Relaxed structures: Fm-3m RbBr(110) on Cm AlGa3N4(010) [wurtzite (11-20)]

5 cells of RbBr(110) on 3 of AlGa3N4(010), with [1-11] along [102]; the film is strained by +3.6% and −2.0% in the plane and +0.0% along its normal. The learned potential PET-MAD placed the film on the substrate, for up to three pairs of terminations. DFT then relaxed up to 6 Å on each side of the interface, with the rest of the substrate held and the rest of the film rigid, and the same atoms of each slab alone.

The interface (36 Al, 40 Br, 108 Ga, 144 N and 40 Rb atoms), relaxed in r2SCAN+rVV10:
368
Lattice="5.4764 10.2742 0 -10.9499 10.2742 0 0 0 50.4" pbc="T T F"
N -10.073 10.92 6.713
N -4.597 10.92 6.713
N 0.878 10.92 6.713
N -2.72 3.216 6.821
N -4.572 5.853 6.755
N 0.904 5.853 6.755
N -8.238 8.364 6.769
N -2.763 8.364 6.769
N 2.712 8.364 6.769
N -8.194 13.491 6.821
N -2.719 13.491 6.821
N -4.571 16.127 6.755
Ga 1.083 2.449 6.977
Ga -2.937 5.029 6.962
Ga 2.538 5.029 6.962
Al -4.382 7.612 6.996
Al 1.093 7.612 6.996
Ga -8.393 10.172 6.965
Ga -2.918 10.172 6.965
Ga 2.558 10.172 6.965
Ga -4.392 12.723 6.977
Ga 1.083 12.723 6.977
Ga -2.937 15.303 6.962
Al -4.381 17.886 6.996
Al -1.81 2.589 8.314
N -0.04 3.203 8.331
Ga -5.489 5.155 8.282
Ga -0.014 5.155 8.282
N -1.826 5.781 8.323
Ga -7.281 7.72 8.293
Ga -1.806 7.72 8.293
Ga 3.67 7.72 8.293
N -5.439 8.324 8.346
N 0.037 8.324 8.346
Ga -5.5 10.276 8.281
Ga -0.024 10.276 8.281
Ga 5.451 10.276 8.281
N -7.304 10.965 8.321
N -1.828 10.965 8.321
N 3.647 10.965 8.321
Al -7.285 12.863 8.314
Al -1.809 12.863 8.314
N -5.514 13.478 8.331
N -0.039 13.478 8.331
Ga -5.488 15.429 8.282
N -7.3 16.055 8.323
N -1.825 16.055 8.323
N -5.438 18.598 8.346
Ga 0.919 2.582 9.939
N -2.692 3.173 9.92
Ga -2.744 5.136 9.932
Ga 2.731 5.136 9.932
N -4.567 5.814 9.907
N 0.909 5.814 9.907
Al -4.553 7.716 9.939
Al 0.922 7.716 9.939
N -8.237 8.336 9.915
N -2.762 8.336 9.915
N 2.714 8.336 9.915
Ga -8.212 10.288 9.939
Ga -2.737 10.288 9.939
Ga 2.739 10.288 9.939
N -10.05 10.908 9.902
N -4.575 10.908 9.902
N 0.901 10.908 9.902
Ga -4.555 12.856 9.939
Ga 0.92 12.856 9.939
N -8.166 13.447 9.92
N -2.691 13.447 9.92
Ga -2.743 15.41 9.932
N -4.566 16.088 9.907
Al -4.552 17.991 9.939
Ga 0 -0.001 11.495
Al -1.822 2.587 11.495
N -0.035 3.205 11.495
Ga -5.465 5.158 11.495
Ga 0.01 5.158 11.495
N -1.823 5.774 11.495
Ga -7.298 7.718 11.495
Ga -1.823 7.718 11.495
Ga 3.652 7.718 11.495
N -5.434 8.312 11.495
N 0.042 8.312 11.495
Ga -5.475 10.273 11.495
Ga 0.001 10.273 11.495
N -7.291 10.964 11.495
N -1.816 10.964 11.495
N 3.659 10.964 11.495
Al -7.296 12.861 11.495
Al -1.821 12.861 11.495
N -5.509 13.48 11.495
N -0.034 13.48 11.495
Ga -5.464 15.432 11.495
N -7.298 16.049 11.495
N -1.823 16.049 11.495
N -5.433 18.586 11.495
Ga 0.914 2.581 13.076
N -2.697 3.175 13.076
Ga -2.737 5.136 13.076
Ga 2.738 5.136 13.076
N -4.554 5.827 13.076
N 0.921 5.827 13.076
Al -4.559 7.724 13.076
Al 0.916 7.724 13.076
N -8.247 8.342 13.076
N -2.772 8.342 13.076
N 2.704 8.342 13.076
Ga -8.203 10.295 13.076
Ga -2.727 10.295 13.076
Ga 2.748 10.295 13.076
N -10.036 10.912 13.076
N -4.561 10.912 13.076
N 0.915 10.912 13.076
Ga -4.56 12.855 13.076
Ga 0.915 12.855 13.076
N -8.171 13.449 13.076
N -2.696 13.449 13.076
Ga -2.736 15.41 13.076
N -4.553 16.101 13.076
Al -4.558 17.998 13.076
Ga 0 -0.001 14.657
Al -1.822 2.587 14.657
N -0.035 3.205 14.657
Ga -5.465 5.158 14.657
Ga 0.01 5.158 14.657
N -1.823 5.774 14.657
Ga -7.298 7.718 14.657
Ga -1.823 7.718 14.657
Ga 3.652 7.718 14.657
N -5.434 8.312 14.657
N 0.042 8.312 14.657
Ga -5.475 10.273 14.657
Ga 0.001 10.273 14.657
N -7.291 10.964 14.657
N -1.816 10.964 14.657
N 3.659 10.964 14.657
Al -7.296 12.861 14.657
Al -1.821 12.861 14.657
N -5.509 13.48 14.657
N -0.034 13.48 14.657
Ga -5.464 15.432 14.657
N -7.298 16.049 14.657
N -1.823 16.049 14.657
N -5.433 18.586 14.657
Ga 0.914 2.581 16.238
N -2.697 3.175 16.238
Ga -2.737 5.136 16.238
Ga 2.738 5.136 16.238
N -4.554 5.827 16.238
N 0.921 5.827 16.238
Al -4.559 7.724 16.238
Al 0.916 7.724 16.238
N -8.247 8.342 16.238
N -2.772 8.342 16.238
N 2.704 8.342 16.238
Ga -8.203 10.295 16.238
Ga -2.727 10.295 16.238
Ga 2.748 10.295 16.238
N -10.036 10.912 16.238
N -4.561 10.912 16.238
N 0.915 10.912 16.238
Ga -4.56 12.855 16.238
Ga 0.915 12.855 16.238
N -8.171 13.449 16.238
N -2.696 13.449 16.238
Ga -2.736 15.41 16.238
N -4.553 16.101 16.238
Al -4.558 17.998 16.238
Ga 0 -0.001 17.818
Al -1.822 2.587 17.818
N -0.035 3.205 17.818
Ga -5.465 5.158 17.818
Ga 0.01 5.158 17.818
N -1.823 5.774 17.818
Ga -7.298 7.718 17.818
Ga -1.823 7.718 17.818
Ga 3.652 7.718 17.818
N -5.434 8.312 17.818
N 0.042 8.312 17.818
Ga -5.475 10.273 17.818
Ga 0.001 10.273 17.818
N -7.291 10.964 17.818
N -1.816 10.964 17.818
N 3.659 10.964 17.818
Al -7.296 12.861 17.818
Al -1.821 12.861 17.818
N -5.509 13.48 17.818
N -0.034 13.48 17.818
Ga -5.464 15.432 17.818
N -7.298 16.049 17.818
N -1.823 16.049 17.818
N -5.433 18.586 17.818
Ga 0.915 2.587 19.398
N -2.697 3.173 19.405
Ga -2.73 5.129 19.404
N -4.544 5.823 19.384
N 0.926 5.83 19.397
Al -4.56 7.723 19.39
Al 0.915 7.732 19.4
N -8.238 8.342 19.411
N -2.773 8.344 19.386
N 2.703 8.353 19.386
Ga -8.195 10.295 19.41
Ga -2.729 10.295 19.396
Ga 2.745 10.308 19.405
N -10.028 10.917 19.386
N -4.561 10.915 19.398
N 0.908 10.906 19.415
Ga 0.918 12.848 19.4
Ga -4.569 12.857 19.401
N -8.173 13.45 19.401
N -2.711 13.46 19.373
Ga -8.21 15.407 19.404
Ga -2.738 15.417 19.398
N -4.555 16.1 19.4
Al -4.548 18 19.395
Ga 0.003 0.007 20.941
Ga -5.472 5.144 20.925
Ga -1.823 7.716 20.942
Ga 3.66 7.722 20.929
Al -1.827 12.852 20.918
Al -1.814 2.592 20.994
N -0.021 3.212 20.969
Ga 0.01 5.159 20.96
N -1.828 5.77 20.99
Ga -7.287 7.722 21.001
N -5.429 8.313 20.953
N 0.039 8.314 20.979
Ga -5.482 10.27 20.964
Ga -0.013 10.279 21.009
N -7.301 10.952 21
N -1.833 10.956 20.971
N 3.655 10.961 20.986
Al -7.3 12.857 20.986
N -5.511 13.477 20.979
N -0.03 13.469 20.974
Ga -5.478 15.425 20.959
N -1.828 16.048 20.979
N -7.311 16.052 20.991
N -5.423 18.591 20.968
N -4.534 5.832 22.516
N -2.791 8.362 22.531
N 2.695 8.369 22.527
N -10.004 10.938 22.536
N -2.74 13.455 22.481
Ga 0.924 2.602 22.593
N -2.698 3.181 22.59
Ga -2.742 5.131 22.615
Ga 2.72 5.142 22.618
N 0.921 5.841 22.58
Al -4.572 7.728 22.568
Al 0.923 7.748 22.588
N -8.227 8.335 22.618
Ga -8.193 10.292 22.64
Ga -2.753 10.307 22.602
Ga 2.708 10.326 22.607
N -4.583 10.908 22.581
N 0.888 10.915 22.625
Ga -4.581 12.843 22.601
Ga 0.943 12.849 22.604
N -8.166 13.467 22.576
Ga -2.76 15.403 22.582
N -4.557 16.11 22.565
Al -4.512 18.013 22.573
Ga 3.888 7.621 23.791
Ga 5.243 10.197 23.811
Al -1.658 12.744 23.791
Ga -0.181 15.324 23.805
Ga -0.176 5.015 23.921
Ga -1.636 7.659 23.851
Ga -5.68 10.107 23.94
Ga -5.625 15.317 23.937
N -5.508 8.293 24.042
Al -1.745 2.513 24.119
N -0.05 3.205 24.093
Ga -7.225 7.56 24.137
N 0.051 8.364 24.126
N -1.845 11.009 24.103
Al -7.215 12.824 24.08
N -0.059 13.518 24.1
N -5.421 18.673 24.066
N -1.829 5.853 24.162
Ga -0.14 10.239 24.165
N -7.296 10.998 24.205
N 3.627 10.963 24.154
N -5.493 13.498 24.152
N -1.863 15.966 24.17
N -7.293 16.124 24.159
Br -8.167 13.712 26.221
Br -2.59 3.268 26.272
Rb 2.051 7.98 26.486
Rb -9.397 10.617 26.529
Br -8.075 7.661 26.624
Br 0.492 10.824 26.622
Rb -5.163 12.223 26.837
Rb -0.634 14.107 26.912
Rb -2.277 6.395 26.997
Br -3.708 9.316 26.973
Br 4.504 9.134 29.016
Rb -4.649 16.526 29.043
Br 0.223 7.029 29.196
Rb -5.892 8.194 29.168
Rb -1.525 10.198 29.22
Rb 2.794 12.079 29.162
Br -3.112 13.428 29.193
Rb 1.786 3.982 29.308
Br -7.514 11.248 29.311
Br -4.255 5.07 29.37
Br -0.402 3.001 31.617
Rb -2.044 6.083 31.617
Rb 2.337 8.138 31.617
Br -3.686 9.165 31.617
Rb -9.709 10.193 31.617
Br 0.694 11.22 31.617
Rb -5.329 12.248 31.617
Rb -0.948 14.303 31.617
Br -6.971 15.33 31.617
Br -2.59 17.385 31.617
Rb 1.789 4.028 34.042
Br -4.234 5.056 34.042
Br 0.146 7.111 34.042
Rb -5.876 8.138 34.042
Br 4.527 9.165 34.042
Rb -1.496 10.193 34.042
Br -7.519 11.22 34.042
Rb 2.885 12.248 34.042
Br -3.138 13.275 34.042
Rb -4.781 16.358 34.042
Br -0.402 3.001 36.466
Rb -2.044 6.083 36.466
Rb 2.337 8.138 36.466
Br -3.686 9.165 36.466
Rb -9.709 10.193 36.466
Br 0.694 11.22 36.466
Rb -5.329 12.248 36.466
Rb -0.948 14.303 36.466
Br -6.971 15.33 36.466
Br -2.59 17.385 36.466
Rb 1.789 4.028 38.89
Br -4.234 5.056 38.89
Br 0.146 7.111 38.89
Rb -5.876 8.138 38.89
Br 4.527 9.165 38.89
Rb -1.496 10.193 38.89
Br -7.519 11.22 38.89
Rb 2.885 12.248 38.89
Br -3.138 13.275 38.89
Rb -4.781 16.358 38.89
Br -0.404 3.006 41.363
Rb -2.039 6.087 41.355
Rb 2.341 8.142 41.355
Br -3.688 9.17 41.363
Rb -9.705 10.196 41.355
Br 0.692 11.225 41.363
Rb -5.324 12.251 41.355
Rb -0.944 14.306 41.355
Br -6.973 15.335 41.363
Br -2.593 17.389 41.363
Rb 1.79 4.027 43.661
Br -4.228 5.061 43.684
Br 0.153 7.116 43.684
Rb -5.876 8.136 43.661
Br 4.533 9.171 43.684
Rb -1.495 10.191 43.661
Br -7.513 11.226 43.684
Rb 2.885 12.246 43.661
Br -3.132 13.281 43.684
Rb -4.78 16.356 43.661

The strained slab of Fm-3m RbBr(110) alone (40 Br and 40 Rb atoms), relaxed in r2SCAN+rVV10:
80
Lattice="5.4764 10.2742 0 -10.9499 10.2742 0 0 0 30.24" pbc="T T F"
Br -0.415 3.007 6.681
Rb -2.064 6.083 6.717
Rb 2.319 8.149 6.717
Br -3.703 9.193 6.686
Rb -9.728 10.178 6.726
Br 0.683 11.239 6.685
Rb -5.345 12.262 6.721
Rb -0.966 14.284 6.728
Br -6.988 15.361 6.688
Br -2.606 17.379 6.679
Rb 1.776 4.036 9.015
Br -4.255 5.066 9.028
Br 0.122 7.12 9.022
Rb -5.89 8.146 9.009
Br 4.498 9.181 9.038
Rb -1.506 10.194 9.021
Br -7.539 11.229 9.026
Rb 2.871 12.259 9.019
Br -3.161 13.279 9.036
Rb -4.792 16.361 9.016
Br -0.416 2.998 11.494
Rb -2.058 6.08 11.494
Rb 2.322 8.135 11.494
Br -3.7 9.163 11.494
Rb -9.723 10.19 11.494
Br 0.68 11.217 11.494
Rb -5.343 12.245 11.494
Rb -0.962 14.3 11.494
Br -6.985 15.327 11.494
Br -2.604 17.382 11.494
Rb 1.775 4.026 13.918
Br -4.248 5.053 13.918
Br 0.132 7.108 13.918
Rb -5.891 8.135 13.918
Br 4.513 9.163 13.918
Rb -1.51 10.19 13.918
Br -7.533 11.217 13.918
Rb 2.87 12.245 13.918
Br -3.152 13.272 13.918
Rb -4.795 16.355 13.918
Br -0.416 2.998 16.343
Rb -2.058 6.08 16.343
Rb 2.322 8.135 16.343
Br -3.7 9.163 16.343
Rb -9.723 10.19 16.343
Br 0.68 11.217 16.343
Rb -5.343 12.245 16.343
Rb -0.962 14.3 16.343
Br -6.985 15.327 16.343
Br -2.604 17.382 16.343
Rb 1.775 4.026 18.767
Br -4.248 5.053 18.767
Br 0.132 7.108 18.767
Rb -5.891 8.135 18.767
Br 4.513 9.163 18.767
Rb -1.51 10.19 18.767
Br -7.533 11.217 18.767
Rb 2.87 12.245 18.767
Br -3.152 13.272 18.767
Rb -4.795 16.355 18.767
Br -0.418 3.003 21.24
Rb -2.054 6.084 21.232
Rb 2.327 8.139 21.232
Br -3.703 9.167 21.24
Rb -9.719 10.194 21.232
Br 0.678 11.222 21.24
Rb -5.338 12.248 21.232
Rb -0.958 14.303 21.232
Br -6.987 15.332 21.24
Br -2.607 17.387 21.24
Rb 1.775 4.024 23.538
Rb -5.89 8.133 23.538
Rb -1.509 10.188 23.538
Rb 2.871 12.243 23.538
Rb -4.794 16.353 23.538
Br -4.242 5.059 23.561
Br 0.138 7.113 23.561
Br 4.519 9.168 23.561
Br -7.527 11.223 23.561
Br -3.146 13.278 23.561
